Relaxed structures from a DFT study of one Ir atom on free-standing monolayer h-BN with a divacancy

They can include metastable forms and reference structures, such as a clean host or a free molecule. Learned potentials proposed many of the starting structures, and made any amorphous part.

A slab (B35IrN35, net moment 3 μB), relaxed in r2SCAN+rVV10:
71
Lattice="14.9964 0 0 -7.4982 12.9873 0 0 0 14" pbc="T T F"
B 4.389 4.695 6.431
N 1.871 6.147 6.424
N 4.376 6.131 6.398
B 5.626 6.838 6.432
B 3.122 6.855 6.406
N 3.11 8.292 6.427
B 5.641 2.526 6.529
B 3.154 2.557 6.539
N 0.639 4.005 6.547
N 3.139 3.989 6.453
N 5.637 3.966 6.468
B 1.886 4.712 6.464
B 6.89 4.68 6.491
N -0.633 6.145 6.531
N 6.881 6.121 6.469
B 8.131 6.838 6.529
B 0.616 6.864 6.477
N 0.608 8.306 6.492
N 5.612 8.272 6.456
B 1.861 9.02 6.48
B 4.36 8.996 6.468
B 6.86 8.976 6.541
N 1.859 10.461 6.536
B 4.354 0.375 6.645
B 6.872 0.36 6.601
B 9.39 0.351 6.635
N 4.385 1.814 6.563
N 6.886 1.801 6.571
N 9.395 1.793 6.643
N 1.91 1.858 6.644
B 8.144 2.515 6.587
N 8.14 3.958 6.553
N 10.642 3.953 6.641
B -0.622 4.702 6.577
B 9.391 4.676 6.585
B 11.889 4.679 6.632
N -3.124 6.131 6.602
N 9.381 6.122 6.569
B -1.883 6.864 6.573
B 10.621 6.855 6.599
N -4.392 8.307 6.627
N -1.895 8.311 6.585
N 8.119 8.282 6.564
B -3.146 9.034 6.635
B -0.643 9.028 6.556
B 9.35 9.028 6.644
N 4.348 10.43 6.552
N 6.843 10.403 6.646
N -0.647 10.471 6.587
B -1.899 11.194 6.636
B 0.611 11.185 6.577
B 3.114 11.173 6.582
N -1.892 12.636 6.629
N 0.626 12.626 6.606
B 10.654 2.506 6.682
B 0.656 2.58 6.687
N -1.854 3.957 6.654
N -3.161 10.482 6.677
B 5.591 11.127 6.69
B -4.416 11.207 6.746
N 3.144 12.613 6.658
B 11.918 0.337 6.771
N 11.907 1.783 6.765
B 13.165 2.496 6.769
N -5.674 10.487 6.753
N -4.421 12.656 6.753
B 1.86 0.447 6.872
N -0.548 1.854 6.897
B 8.04 11.152 6.873
N 5.618 12.534 6.9
Ir 14.918 0.045 7.602

A slab (B35IrN35, net moment 3 μB), relaxed in r2SCAN+rVV10:
71
Lattice="14.9964 0 0 -7.4982 12.9873 0 0 0 14" pbc="T T F"
B 4.383 4.692 6.43
N 4.372 6.127 6.388
N 1.87 6.153 6.418
B 5.624 6.832 6.419
B 3.122 6.857 6.396
N 3.111 8.295 6.415
N 5.611 8.265 6.439
B 5.634 2.522 6.53
B 3.143 2.557 6.544
N 3.132 3.988 6.461
N 5.631 3.961 6.468
B 1.882 4.719 6.467
B 6.886 4.674 6.488
N 6.878 6.114 6.462
N -0.634 6.157 6.529
B 8.129 6.83 6.531
B 0.616 6.873 6.472
N 0.61 8.314 6.486
B 1.864 9.026 6.472
B 4.364 8.995 6.455
B 6.861 8.963 6.549
N 4.356 10.43 6.541
N 1.865 10.467 6.532
B 4.343 0.372 6.638
B 6.871 0.359 6.609
B 9.4 0.351 6.645
N 4.373 1.81 6.561
N 6.882 1.799 6.577
N 1.89 1.859 6.642
B 8.143 2.512 6.592
N 0.635 4.019 6.557
N 8.137 3.953 6.554
N 10.641 3.954 6.646
B -0.626 4.717 6.584
B 9.39 4.672 6.586
B 11.884 4.689 6.634
N -3.126 6.138 6.599
N 9.38 6.117 6.57
B -1.886 6.872 6.572
B 10.618 6.855 6.6
N -4.392 8.304 6.636
N -1.895 8.317 6.586
N 8.119 8.269 6.579
B -3.149 9.035 6.642
B -0.643 9.034 6.555
N -0.647 10.477 6.589
B -1.903 11.195 6.639
B 0.615 11.188 6.58
B 3.125 11.177 6.577
N -1.899 12.637 6.634
N 0.631 12.628 6.615
N 9.397 1.793 6.651
B 10.657 2.507 6.692
B 0.636 2.598 6.716
N -1.86 3.977 6.664
B 9.348 9.018 6.672
N 6.845 10.381 6.68
N -3.165 10.483 6.684
B 5.606 11.112 6.693
N 3.164 12.617 6.663
N -4.442 12.652 6.724
B 11.943 0.346 6.773
B 1.836 0.443 6.797
N 11.914 1.789 6.782
B 13.165 2.523 6.804
N -5.675 10.47 6.809
B -4.427 11.197 6.758
N 5.654 12.527 6.887
N -0.562 1.892 6.967
B 8.036 11.127 6.968
Ir 14.92 0.034 7.612

A slab (B35IrN35, net moment 3 μB), relaxed in r2SCAN+rVV10:
71
Lattice="14.9964 0 0 -7.4982 12.9873 0 0 0 14" pbc="T T F"
N -0.609 1.912 6.542
B 13.123 2.546 6.679
B 0.61 2.605 6.698
N -1.88 3.999 6.702
N -4.382 12.619 6.715
B 1.905 0.359 6.771
B 4.375 0.358 6.822
N 0.632 4.026 6.789
B -0.635 4.724 6.762
B 11.867 4.705 6.8
N -0.634 6.159 6.841
B 6.886 0.356 6.911
N 1.849 1.808 6.876
N 4.365 1.798 6.937
N 6.88 1.797 6.939
N 9.393 1.794 6.933
N 11.905 1.791 6.851
B 8.139 2.514 6.946
B 10.649 2.51 6.877
N 10.631 3.961 6.85
B 1.876 4.715 6.934
B 9.381 4.679 6.925
N -3.135 6.15 6.853
B -1.888 6.873 6.86
B 0.617 6.87 6.922
B 10.61 6.866 6.921
N -4.395 8.313 6.949
N -1.889 8.314 6.895
B -3.143 9.028 6.912
B -0.635 9.029 6.916
N -3.147 10.471 6.881
N -0.634 10.471 6.907
B -4.405 11.179 6.88
B -1.886 11.186 6.869
B 0.626 11.185 6.949
N -1.875 12.629 6.856
N 0.642 12.626 6.939
B 11.958 0.344 7.01
B 9.409 0.351 6.957
B 3.127 2.53 6.983
B 5.629 2.517 6.968
N 3.117 3.965 7.011
N 5.623 3.955 7.022
N 8.13 3.956 6.966
B 4.374 4.681 7.036
B 6.879 4.675 7.016
N 1.871 6.147 6.974
N 9.373 6.124 6.958
B 8.124 6.839 7.036
B 3.121 6.853 7.04
N 0.616 8.309 6.953
B 1.87 9.022 7.012
B 9.347 9.035 7.031
N -5.668 10.495 7.048
N 1.873 10.463 7.009
N 3.17 12.619 7.007
N 4.367 6.118 7.062
N 6.874 6.115 7.056
B 5.62 6.832 7.086
N 3.114 8.289 7.063
N 5.613 8.267 7.132
N 8.12 8.28 7.089
B 4.366 8.996 7.118
N 4.36 10.43 7.138
B 3.132 11.177 7.058
B 6.865 8.98 7.153
N 6.857 10.406 7.229
B 5.611 11.132 7.213
B 8.057 11.198 7.238
N 5.668 12.55 7.218
Ir 0.024 0.287 7.458
